Relaxed structures from a DFT study of a C vacancy near the interface of SiO2 on the polar faces of 4H-SiC

They can include metastable forms and reference structures, such as a clean host or a free molecule. Learned potentials proposed many of the starting structures, and made any amorphous part.

A periodic cell (C90H8O63Si120), relaxed in r2SCAN:
281
Lattice="11.0972 0 0 -0.4268 11.089 0 -0.8096 0.6209 25.9901" pbc="T T T"
C 4.063 4.574 0.459
C 4.943 1.633 0.627
C 0.911 5.251 0.644
C 1.885 2.36 0.744
C 6.046 6.873 0.729
C 8.294 9.005 0.702
C 10.86 0.091 0.766
C 7.962 1.02 0.752
C 10.002 3.025 0.775
C 7.027 3.893 0.775
C 9.16 6.077 0.785
C 0.333 8.267 0.822
C 5.313 9.837 0.796
C 2.34 10.591 0.847
Si 2.718 5.843 0.869
Si 3.624 2.878 1.216
Si 6.601 2.172 1.343
Si 5.702 5.116 1.294
Si 7.051 10.309 1.285
Si 1.456 0.659 1.402
Si 0.593 3.553 1.355
Si 8.736 4.314 1.376
Si -0.215 6.574 1.402
Si 7.805 7.32 1.353
Si 4.773 8.178 1.43
Si 10.041 9.472 1.378
Si 4.056 11.071 1.385
Si 9.634 1.346 1.501
Si 2.067 8.858 1.471
C 2.75 5.893 3.02
C 3.62 2.902 3.145
C 6.596 2.155 3.232
C 0.62 3.616 3.236
C 5.717 5.112 3.191
C 7.87 7.32 3.234
C 7.044 10.312 3.203
C 1.466 0.679 3.277
C 9.609 1.39 3.334
C 8.736 4.361 3.251
C -0.219 6.573 3.263
C 4.891 8.102 3.284
C 1.919 8.83 3.317
C 10.014 9.516 3.259
C 4.048 11.05 3.264
Si 5.307 3.39 3.838
Si 2.345 4.157 3.762
Si 7.432 5.595 3.848
Si 4.436 6.353 3.803
Si 1.502 7.077 3.836
Si 6.183 0.437 3.873
Si 3.186 1.191 3.864
Si 0.214 1.909 3.923
Si 8.302 2.637 3.885
Si 10.448 4.85 3.875
Si 9.585 7.8 3.88
Si 6.605 8.579 3.861
Si 3.62 9.33 3.927
Si 0.619 10.041 3.906
Si 8.737 10.751 3.9
C 5.314 3.386 5.74
C 2.347 4.144 5.702
C 7.441 5.601 5.742
C 4.449 6.351 5.72
C 1.496 7.077 5.741
C 6.178 0.425 5.765
C 3.186 1.183 5.766
C 0.203 1.911 5.796
C 8.299 2.639 5.767
C 10.444 4.857 5.758
C 9.589 7.811 5.766
C 6.601 8.573 5.755
C 3.615 9.321 5.801
C 0.62 10.042 5.794
C 8.731 10.761 5.782
Si 1.482 0.682 6.412
Si 9.582 1.404 6.388
Si 6.589 2.147 6.381
Si 3.612 2.908 6.378
Si 0.645 3.643 6.37
Si 8.73 4.368 6.369
Si 5.727 5.118 6.356
Si 2.763 5.852 6.377
Si -0.212 6.583 6.369
Si 7.87 7.331 6.369
Si 4.89 8.072 6.381
Si 1.907 8.805 6.398
Si 10.012 9.536 6.407
Si 7.023 10.286 6.407
Si 4.043 11.043 6.409
C 8.734 4.367 8.249
C 5.728 5.121 8.243
C -0.21 6.59 8.248
C 7.866 7.338 8.245
C 1.48 0.681 8.3
C 9.579 1.401 8.261
C 6.583 2.138 8.264
C 3.613 2.899 8.283
C 0.649 3.64 8.254
C 2.761 5.851 8.279
C 4.89 8.07 8.275
C 1.907 8.804 8.288
C 10.011 9.542 8.29
C 7.018 10.29 8.297
C 4.037 11.035 8.301
Si 6.995 3.869 8.842
Si 9.166 6.121 8.833
Si 7.876 0.929 8.923
Si 4.884 1.666 8.946
Si 1.912 2.413 8.928
Si 10.043 3.117 8.852
Si 4.035 4.619 8.92
Si 1.055 5.356 8.913
Si 6.167 6.838 8.896
Si 3.19 7.573 8.923
Si 0.198 8.308 8.91
Si 8.298 9.053 8.913
Si 5.311 9.793 8.93
Si 2.332 10.532 8.924
Si -0.663 11.275 8.915
C 10.053 3.104 10.715
C 6.986 3.858 10.695
C 9.164 6.126 10.683
C 7.878 0.932 10.834
C 1.908 2.419 10.836
C 4.039 4.618 10.83
C 1.052 5.351 10.825
C 6.167 6.837 10.794
C 3.193 7.575 10.829
C 0.193 8.303 10.8
C 8.296 9.052 10.807
C 5.31 9.792 10.834
C 2.326 10.532 10.812
C -0.668 11.282 10.807
C 4.88 1.661 10.875
Si 8.733 4.362 11.113
Si 1.472 0.684 11.419
Si 5.771 5.1 11.401
Si -0.257 6.569 11.408
Si 7.883 7.306 11.399
Si 1.896 8.807 11.43
Si 10.014 9.551 11.408
Si 7.021 10.287 11.45
Si 9.588 1.435 11.462
Si 6.606 2.173 11.462
Si 3.601 2.91 11.508
Si 0.604 3.63 11.464
Si 2.764 5.852 11.464
Si 4.901 8.067 11.473
Si 4.021 11.006 11.488
C 8.738 4.344 12.838
C 1.476 0.684 13.277
C 5.814 5.086 13.284
C -0.286 6.54 13.311
C 7.899 7.277 13.296
C 1.876 8.803 13.306
C 10.015 9.566 13.278
C 7.02 10.286 13.337
C 9.584 1.46 13.442
C 6.618 2.182 13.398
C 0.564 3.633 13.418
C 2.782 5.865 13.371
C 4.916 8.06 13.416
C 4.017 10.986 13.41
C 3.582 2.927 13.472
Si 7.635 5.444 13.813
Si 8.354 2.886 13.898
Si 10.194 4.8 13.866
Si 4.552 6.305 13.938
Si 1.419 7.079 13.91
Si 9.595 7.822 13.861
Si 0.616 10.052 13.899
Si 8.728 10.785 13.942
Si 6.167 0.43 13.975
Si 3.162 1.153 13.974
Si 0.225 1.881 14.004
Si 5.346 3.418 13.976
Si 6.658 8.533 13.972
Si 3.554 9.221 14.045
Si 2.246 4.2 14.051
C 8.718 4.415 15.164
H 1.256 7.153 15.356
O 9.533 7.955 15.493
O 0.669 10.22 15.547
O 6.051 0.413 15.591
O 2.958 1.033 15.607
O 5.505 3.629 15.61
O 4.786 6.17 15.57
O 6.979 8.57 15.606
O 8.729 10.528 15.576
O 0.43 1.669 15.667
O 1.991 4.481 15.668
O 3.326 8.941 15.665
Si 8.476 9.015 16.138
Si 1.531 0.553 16.236
H 8.698 4.457 16.249
Si 5.179 4.918 16.536
H 10.398 1.746 17.087
Si 2.39 5.13 17.107
O 2.429 6.746 17.108
Si 3.059 8.245 17.122
Si 6.213 0.737 17.151
O 7.442 1.772 17.303
O 3.872 4.572 17.424
O 4.879 1.454 17.743
O 6.269 5.284 17.667
O 8.73 8.959 17.706
O 4.506 8.189 17.825
O 1.22 11.511 17.838
O 10.009 1.521 17.945
O 6.059 10.402 17.891
O 2.059 9.103 18.063
O 1.486 4.567 18.326
Si 8.599 2.147 18.369
O 8.712 3.769 18.497
O 8.938 6.473 18.692
Si 5.556 9.066 18.667
Si 8.359 7.972 18.925
Si 1.466 10.325 18.945
O 6.748 8.04 19.038
Si 4.552 2.209 19.142
O 2.986 2.582 19.265
Si 5.88 5.035 19.263
O 5.481 3.479 19.415
Si 8.699 5.064 19.474
Si 1.875 3.68 19.641
O 0.05 10.007 19.644
H 4.833 5.929 19.746
O 8.15 1.452 19.762
O 4.865 9.555 20.035
O 7.23 5.216 20.14
O 0.524 2.967 20.183
O 2.5 10.658 20.173
O 4.966 1.158 20.29
O 8.997 8.592 20.256
O 9.807 4.843 20.623
Si 4.046 10.771 20.696
Si 10.057 9.681 20.789
O 2.436 4.624 20.865
Si 8.665 1.16 21.258
Si -0.516 3.578 21.281
O 9.252 10.986 21.292
O 9.513 2.465 21.723
O 0.946 6.622 21.659
O -0.312 8.962 22.041
Si 1.633 5.228 22.144
O 7.355 0.905 22.186
O 4.474 10.721 22.265
O 0.416 4.174 22.49
Si 0.03 7.52 22.65
O 9.793 6.681 23.083
Si 5.633 11.554 23.069
O 2.537 5.562 23.453
O 5.34 1.693 23.811
O 0.916 7.717 23.968
O 8.719 4.404 24.092
O 3.791 3.567 24.155
O 2.849 1.137 24.324
O 9.771 1.997 24.314
O 5.089 5.878 24.325
O 6.552 8.238 24.311
O 8.695 10.343 24.343
O 6.149 10.66 24.302
Si 9.473 5.831 24.417
O 3.761 7.959 24.354
O 0.027 11.198 24.379
Si 3.649 5.098 24.561
Si 4.087 2.106 24.728
Si 5.226 7.436 24.849
O 2.136 9.65 24.807
Si 7.28 9.648 24.839
Si 2.203 8.027 24.885
Si 9.642 11.59 24.891
Si 8.786 3.075 25.045
Si 1.506 11.096 25.016
O -0.217 5.579 25.226
O 7.459 2.082 25.345
O 8.492 6.771 25.319
H 0.989 2.966 25.637
H 6.252 4.498 25.67
H -0.484 8.873 25.715
H 4.443 10.418 25.695

A periodic cell (C90H8O63Si120), relaxed in r2SCAN:
281
Lattice="11.0972 0 0 -0.4268 11.089 0 -0.8096 0.6209 25.9901" pbc="T T T"
C 2.336 7.476 0.168
C 3.994 4.67 0.484
C 4.95 1.701 0.642
C 7.987 1.067 0.743
C 8.277 9.017 0.71
C 2.414 10.579 0.743
C 1.867 2.377 0.764
C 10.001 3.018 0.789
C 7.003 3.934 0.778
C 0.835 5.305 0.76
C 9.111 6.081 0.796
C 6.04 6.929 0.757
C 5.402 9.927 0.808
C 10.478 11.077 0.776
Si 2.621 5.844 1.111
Si 3.608 2.924 1.23
Si 5.68 5.167 1.302
Si 7.103 10.362 1.292
Si 4.53 0.032 1.359
Si 1.497 0.617 1.38
Si 6.614 2.21 1.35
Si 0.56 3.568 1.391
Si 8.722 4.322 1.381
Si 7.784 7.336 1.363
Si 2.542 8.819 1.397
Si 10.021 9.319 1.401
Si 9.667 1.318 1.499
Si 10.753 6.717 1.454
Si 4.888 8.283 1.5
C 2.767 5.89 3.087
C 6.614 2.17 3.238
C 3.631 2.917 3.158
C 5.728 5.13 3.202
C 7.895 7.329 3.249
C 1.967 8.803 3.215
C 7.08 10.329 3.216
C 4.07 11.057 3.248
C 1.499 0.665 3.257
C 9.633 1.388 3.332
C 0.631 3.619 3.263
C 8.747 4.369 3.256
C -0.214 6.594 3.302
C 4.96 8.119 3.346
C 10.031 9.505 3.279
Si 5.322 3.403 3.845
Si 2.357 4.153 3.803
Si 4.469 6.374 3.835
Si 1.516 7.091 3.839
Si 6.207 0.446 3.873
Si 3.209 1.192 3.858
Si 0.239 1.899 3.919
Si 8.322 2.642 3.886
Si 10.458 4.857 3.885
Si 7.447 5.606 3.859
Si 9.597 7.807 3.925
Si 6.652 8.595 3.899
Si 3.654 9.332 3.922
Si 0.659 10.017 3.859
Si 8.768 10.756 3.911
C 5.33 3.393 5.746
C 2.362 4.147 5.723
C 4.469 6.359 5.74
C 1.512 7.089 5.743
C 6.196 0.43 5.766
C 3.206 1.188 5.762
C 0.225 1.907 5.794
C 8.319 2.642 5.769
C 10.459 4.861 5.768
C 7.457 5.608 5.753
C 9.601 7.814 5.797
C 6.632 8.585 5.784
C 3.63 9.329 5.798
C 0.649 10.034 5.765
C 8.754 10.767 5.791
Si 1.503 0.676 6.402
Si 9.603 1.408 6.391
Si 6.607 2.153 6.383
Si 3.629 2.91 6.386
Si 0.659 3.642 6.377
Si 8.745 4.372 6.377
Si 5.744 5.124 6.368
Si 2.778 5.861 6.386
Si -0.196 6.587 6.379
Si 7.887 7.335 6.392
Si 4.912 8.083 6.389
Si 1.927 8.81 6.4
Si 10.037 9.541 6.407
Si 7.046 10.296 6.419
Si 4.06 11.049 6.409
C 1.495 0.68 8.293
C 9.594 1.405 8.264
C 6.598 2.142 8.267
C 3.627 2.9 8.287
C 0.66 3.64 8.259
C 8.746 4.369 8.255
C 5.741 5.124 8.253
C 2.773 5.855 8.285
C -0.196 6.591 8.255
C 7.879 7.339 8.261
C 4.904 8.076 8.282
C 1.921 8.807 8.289
C 10.03 9.547 8.291
C 7.034 10.297 8.306
C 4.052 11.038 8.301
Si 7.007 3.872 8.848
Si 9.18 6.122 8.841
Si 7.891 0.935 8.928
Si 4.898 1.669 8.948
Si 1.924 2.413 8.927
Si 10.054 3.12 8.857
Si 4.047 4.622 8.925
Si 1.068 5.357 8.918
Si 6.178 6.842 8.905
Si 3.203 7.577 8.926
Si 0.212 8.311 8.912
Si 8.314 9.058 8.916
Si 5.325 9.798 8.935
Si 2.346 10.535 8.923
Si -0.649 11.278 8.915
C 10.06 3.106 10.719
C 6.994 3.86 10.7
C 9.173 6.127 10.689
C 7.888 0.936 10.837
C 1.917 2.419 10.834
C 4.047 4.62 10.834
C 1.061 5.352 10.828
C 6.174 6.839 10.8
C 3.201 7.577 10.831
C 0.201 8.304 10.801
C 8.306 9.055 10.809
C 5.318 9.794 10.837
C 2.335 10.534 10.81
C -0.659 11.285 10.807
C 4.89 1.663 10.877
Si 8.741 4.363 11.118
Si 1.48 0.686 11.418
Si 5.779 5.102 11.406
Si -0.248 6.569 11.41
Si 7.891 7.308 11.401
Si 1.903 8.809 11.428
Si 10.022 9.553 11.408
Si 9.596 1.437 11.464
Si 6.614 2.175 11.466
Si 3.608 2.912 11.508
Si 0.612 3.631 11.464
Si 2.772 5.853 11.466
Si 4.907 8.069 11.476
Si 7.029 10.29 11.45
Si 4.028 11.008 11.487
C 8.741 4.345 12.843
C 1.48 0.686 13.274
C 5.818 5.087 13.289
C -0.282 6.541 13.311
C 7.904 7.278 13.296
C 1.879 8.805 13.3
C 10.02 9.567 13.277
C 7.024 10.286 13.336
C 9.587 1.46 13.443
C 6.622 2.182 13.402
C 0.567 3.633 13.415
C 2.785 5.866 13.373
C 4.918 8.061 13.418
C 4.02 10.987 13.406
C 3.585 2.928 13.469
Si 7.64 5.446 13.817
Si 8.359 2.886 13.902
Si 10.199 4.8 13.867
Si 4.554 6.305 13.941
Si 1.422 7.082 13.907
Si 9.599 7.823 13.859
Si 0.62 10.054 13.895
Si 8.731 10.785 13.942
Si 6.169 0.429 13.972
Si 3.166 1.155 13.969
Si 0.228 1.883 14.002
Si 5.348 3.418 13.978
Si 2.246 4.2 14.05
Si 6.66 8.533 13.968
Si 3.553 9.222 14.042
C 8.724 4.416 15.168
H 1.254 7.161 15.352
O 9.535 7.954 15.49
O 0.67 10.223 15.541
O 6.042 0.403 15.586
O 2.96 1.038 15.601
O 5.495 3.623 15.612
O 4.777 6.165 15.574
O 6.976 8.567 15.601
O 8.728 10.525 15.575
O 0.429 1.672 15.664
O 1.976 4.473 15.665
O 3.303 8.938 15.655
Si 8.472 9.011 16.131
Si 1.532 0.557 16.226
H 8.706 4.458 16.253
Si 5.16 4.91 16.539
Si 6.199 0.724 17.146
H 10.382 1.735 17.102
Si 2.366 5.119 17.108
O 2.396 6.735 17.102
Si 3.025 8.235 17.108
O 7.427 1.762 17.296
O 3.85 4.565 17.422
O 4.865 1.437 17.738
O 6.244 5.263 17.678
O 8.708 8.941 17.699
O 1.649 0.427 17.825
O 4.479 8.168 17.791
O 6.044 10.385 17.878
O 9.986 1.51 17.955
O 2.026 9.093 18.05
O 1.462 4.555 18.327
Si 8.574 2.142 18.368
O 8.69 3.763 18.494
Si 5.523 9.045 18.635
O 8.905 6.457 18.702
Si 8.315 7.954 18.909
Si 1.427 10.318 18.924
O 6.706 8.01 19.006
Si 4.51 2.184 19.134
O 2.938 2.541 19.226
Si 5.838 5.012 19.27
O 5.427 3.46 19.424
Si 8.66 5.048 19.482
Si 1.838 3.641 19.629
O -0.026 10.035 19.564
H 4.795 5.913 19.747
O 8.105 1.462 19.762
O 4.808 9.527 19.988
O 7.189 5.191 20.146
O 0.47 2.955 20.168
O 8.925 8.603 20.236
O 2.443 10.62 20.177
O 4.903 1.13 20.286
O 9.753 4.826 20.644
Si 9.998 9.697 20.723
Si 4.001 10.733 20.677
O 2.434 4.534 20.872
Si 8.607 1.159 21.261
Si -0.56 3.557 21.284
O 9.191 10.982 21.274
O 0.923 6.529 21.545
O 9.471 2.448 21.742
O -0.312 8.965 21.918
Si 1.612 5.169 22.123
O 7.29 0.927 22.187
O 4.477 10.65 22.227
O 0.385 4.136 22.488
Si 0.152 7.565 22.525
Si 5.585 11.508 23.065
O 9.976 6.773 23.174
O 2.483 5.49 23.455
O 1.312 7.946 23.55
O 5.192 1.558 23.838
O 8.833 4.464 24.122
O 4.134 3.743 24.213
O 2.385 10.183 24.25
O 5.004 6.059 24.332
O 6.637 8.237 24.337
O 8.718 10.337 24.339
O 6.171 10.648 24.287
O 0.018 11.228 24.339
O 2.604 1.654 24.379
O 9.761 1.997 24.36
O 3.901 8.274 24.354
Si 9.581 5.896 24.464
Si 3.625 5.202 24.584
Si 2.341 8.602 24.559
Si 4.075 2.249 24.749
Si 7.311 9.662 24.848
Si 5.253 7.564 24.883
Si 1.522 11.359 24.893
Si 9.647 11.579 24.903
Si 8.798 3.112 25.053
O 7.426 2.162 25.329
O -0.114 5.712 25.303
O 8.562 6.812 25.348
H 0.979 3.014 25.658
H 6.227 4.529 25.673
H 4.527 10.473 25.71
H 0.511 7.98 25.76

A periodic cell (C90H8O63Si120, charge +3, net moment 1 μB), relaxed in r2SCAN:
281
Lattice="11.0972 0 0 -0.4268 11.089 0 -0.8096 0.6209 25.9901" pbc="T T T"
C 4.067 4.654 0.485
C 4.933 1.643 0.625
C 10.847 0.111 0.737
C 7.953 1.044 0.716
C 1.883 2.381 0.736
C 0.946 5.306 0.675
C 6.143 6.859 0.699
C 8.277 9.025 0.683
C 2.33 10.571 0.711
C 10.003 3.051 0.762
C 7.026 3.894 0.757
C 9.174 6.067 0.789
C 0.195 8.275 0.756
C 5.294 9.823 0.752
Si 3.62 2.874 1.233
Si 2.704 5.667 1.232
Si 6.595 2.179 1.338
Si 5.742 5.12 1.302
Si 1.864 8.872 1.311
Si 7.052 10.332 1.262
Si 4.034 11.062 1.348
Si 1.443 0.663 1.364
Si 0.586 3.553 1.373
Si 8.731 4.316 1.376
Si -0.241 6.587 1.421
Si 7.87 7.33 1.354
Si 5.015 8.133 1.391
Si 9.984 9.507 1.361
Si 9.627 1.365 1.479
C 3.619 2.895 3.149
C 2.75 5.841 3.11
C 1.471 0.664 3.237
C 6.594 2.151 3.22
C 0.616 3.606 3.242
C 8.734 4.356 3.245
C 5.729 5.108 3.186
C 7.877 7.318 3.224
C 4.87 8.069 3.213
C 1.925 8.79 3.183
C 10.005 9.516 3.236
C 7.035 10.31 3.175
C 4.037 11.036 3.219
C 9.601 1.386 3.312
C -0.221 6.569 3.265
Si 5.313 3.38 3.842
Si 2.332 4.097 3.827
Si 4.459 6.326 3.826
Si 1.486 7.07 3.84
Si 6.616 8.579 3.843
Si 6.174 0.432 3.855
Si 3.185 1.174 3.851
Si 0.205 1.889 3.912
Si 8.299 2.631 3.883
Si 10.44 4.84 3.884
Si 7.443 5.59 3.853
Si 9.585 7.804 3.883
Si 3.608 9.32 3.861
Si 0.616 10.029 3.862
Si 8.731 10.752 3.89
C 6.171 0.416 5.741
C 3.186 1.171 5.746
C 5.313 3.379 5.734
C 2.342 4.124 5.724
C 7.442 5.594 5.737
C 4.453 6.341 5.715
C 1.496 7.073 5.726
C 6.59 8.564 5.727
C 3.607 9.303 5.743
C 0.202 1.895 5.781
C 8.298 2.63 5.759
C 10.443 4.848 5.757
C 9.587 7.805 5.757
C 0.627 10.024 5.751
C 8.727 10.753 5.766
Si 1.484 0.667 6.397
Si 9.579 1.395 6.384
Si 6.588 2.136 6.376
Si 3.616 2.889 6.386
Si 0.635 3.626 6.38
Si 8.728 4.359 6.37
Si 5.731 5.107 6.36
Si 2.762 5.843 6.379
Si -0.216 6.576 6.367
Si 7.868 7.324 6.361
Si 4.884 8.066 6.369
Si 1.909 8.797 6.385
Si 10.013 9.53 6.393
Si 7.018 10.28 6.394
Si 4.039 11.027 6.388
C 8.732 4.359 8.244
C 5.727 5.113 8.237
C -0.209 6.583 8.24
C 7.864 7.334 8.232
C 1.481 0.669 8.283
C 9.579 1.392 8.255
C 6.583 2.127 8.255
C 3.614 2.886 8.279
C 0.645 3.629 8.257
C 2.76 5.843 8.271
C 4.888 8.065 8.257
C 1.909 8.797 8.27
C 10.015 9.537 8.273
C 7.016 10.28 8.28
C 4.037 11.021 8.279
Si 6.993 3.857 8.838
Si 9.166 6.116 8.827
Si 7.877 0.917 8.92
Si 4.885 1.651 8.942
Si 1.912 2.399 8.927
Si 10.039 3.108 8.855
Si 4.035 4.608 8.919
Si 1.056 5.347 8.914
Si 6.167 6.832 8.889
Si 3.192 7.566 8.918
Si 0.202 8.302 8.902
Si 8.301 9.047 8.904
Si 5.312 9.784 8.923
Si 2.335 10.522 8.916
Si -0.66 11.266 8.911
C 10.054 3.095 10.722
C 6.984 3.85 10.688
C 9.164 6.123 10.674
C 7.88 0.924 10.827
C 1.909 2.412 10.83
C 4.039 4.612 10.823
C 1.054 5.345 10.821
C 6.167 6.832 10.783
C 3.195 7.57 10.821
C 0.195 8.297 10.79
C 8.297 9.048 10.796
C 5.311 9.785 10.824
C 2.328 10.525 10.801
C -0.666 11.278 10.8
C 4.881 1.652 10.867
Si 8.72 4.369 11.11
Si 1.471 0.68 11.422
Si 5.767 5.099 11.399
Si -0.258 6.566 11.411
Si 7.878 7.307 11.399
Si 1.895 8.803 11.432
Si 10.012 9.547 11.41
Si 9.584 1.428 11.473
Si 6.605 2.167 11.464
Si 3.601 2.906 11.514
Si 0.605 3.628 11.475
Si 2.764 5.849 11.469
Si 4.9 8.065 11.477
Si 7.019 10.283 11.454
Si 4.02 11.001 11.491
C 8.759 4.322 12.834
C 1.482 0.676 13.274
C 5.827 5.075 13.274
C -0.28 6.532 13.309
C 7.909 7.264 13.291
C 1.882 8.794 13.301
C 10.022 9.556 13.275
C 7.025 10.277 13.337
C 9.591 1.448 13.44
C 6.625 2.173 13.392
C 0.574 3.624 13.418
C 2.791 5.858 13.37
C 4.926 8.052 13.412
C 4.023 10.976 13.405
C 3.589 2.92 13.469
Si 7.637 5.441 13.819
Si 8.355 2.877 13.906
Si 10.201 4.796 13.876
Si 4.558 6.299 13.945
Si 1.423 7.075 13.921
Si 9.599 7.817 13.872
Si 0.62 10.048 13.909
Si 6.168 0.427 13.987
Si 3.167 1.149 13.982
Si 0.23 1.875 14.019
Si 5.351 3.413 13.986
Si 6.664 8.528 13.987
Si 8.73 10.777 13.954
Si 2.25 4.199 14.069
Si 3.557 9.216 14.055
C 8.714 4.414 15.159
H 1.26 7.148 15.366
O 9.541 7.951 15.497
O 0.675 10.218 15.549
O 6.045 0.433 15.595
O 2.964 1.027 15.608
O 5.521 3.626 15.609
O 4.802 6.158 15.566
O 6.996 8.564 15.612
O 8.738 10.523 15.579
O 0.439 1.664 15.669
O 1.988 4.484 15.675
O 3.327 8.935 15.662
Si 1.539 0.548 16.248
H 8.687 4.461 16.244
Si 8.492 9.014 16.161
Si 5.189 4.911 16.547
H 10.421 1.768 17.139
Si 2.398 5.13 17.121
O 2.445 6.746 17.105
Si 3.085 8.241 17.133
Si 6.225 0.746 17.163
O 7.454 1.785 17.3
O 3.878 4.558 17.419
O 6.279 5.281 17.671
O 8.765 8.973 17.724
O 4.892 1.45 17.775
O 4.553 8.173 17.789
O 1.231 11.511 17.845
O 6.093 10.4 17.869
O 10.014 1.521 17.979
O 2.098 9.109 18.076
O 1.497 4.572 18.343
Si 8.6 2.159 18.38
O 8.727 3.781 18.503
Si 5.589 9.061 18.64
O 8.962 6.489 18.69
Si 8.4 7.988 18.952
Si 1.484 10.326 18.952
O 6.789 8.064 19.058
Si 4.569 2.216 19.172
O 3.005 2.603 19.31
Si 5.894 5.041 19.272
O 5.503 3.484 19.435
Si 8.711 5.084 19.47
Si 1.885 3.696 19.665
H 4.84 5.935 19.745
O 0.068 10.019 19.66
O 8.131 1.467 19.772
O 4.857 9.55 19.983
O 7.246 5.237 20.143
O 0.537 2.984 20.221
O 2.505 10.665 20.187
O 4.975 1.163 20.326
O 9.059 8.58 20.296
O 9.817 4.879 20.628
Si 4.061 10.757 20.669
Si 10.083 9.712 20.811
O 2.419 4.668 20.889
Si 8.656 1.181 21.262
Si -0.526 3.606 21.284
O 9.242 11.002 21.308
O 9.504 2.49 21.73
O 1.059 6.739 21.785
O -0.24 9.067 22.102
O 7.35 0.935 22.219
Si 1.624 5.259 22.167
O 4.516 10.639 22.233
O 0.379 4.247 22.505
Si 0.151 7.66 22.74
Si 5.616 11.522 23.043
O 9.94 6.812 23.198
O 2.496 5.526 23.522
O 5.202 1.56 23.82
O 8.795 4.47 24.091
O 1.083 7.938 24.101
O 4.149 3.731 24.223
O 9.756 2.045 24.304
O 5.057 6.028 24.287
O 6.647 8.26 24.274
O 2.387 10.195 24.266
O 8.705 10.374 24.318
O 6.147 10.67 24.314
O -0.013 11.253 24.306
O 2.598 1.657 24.351
Si 9.559 5.878 24.443
O 3.871 8.19 24.398
Si 3.668 5.194 24.569
Si 4.08 2.229 24.721
Si 2.381 8.658 24.661
Si 5.317 7.522 24.826
Si 7.307 9.686 24.813
Si 1.478 11.392 24.856
Si 9.615 11.636 24.855
Si 8.778 3.126 25.02
O 7.432 2.141 25.317
O -0.118 5.645 25.275
O 8.543 6.784 25.34
H 0.991 3.017 25.631
H 6.242 4.501 25.652
H -0.669 8.862 25.653
H 4.487 10.441 25.651
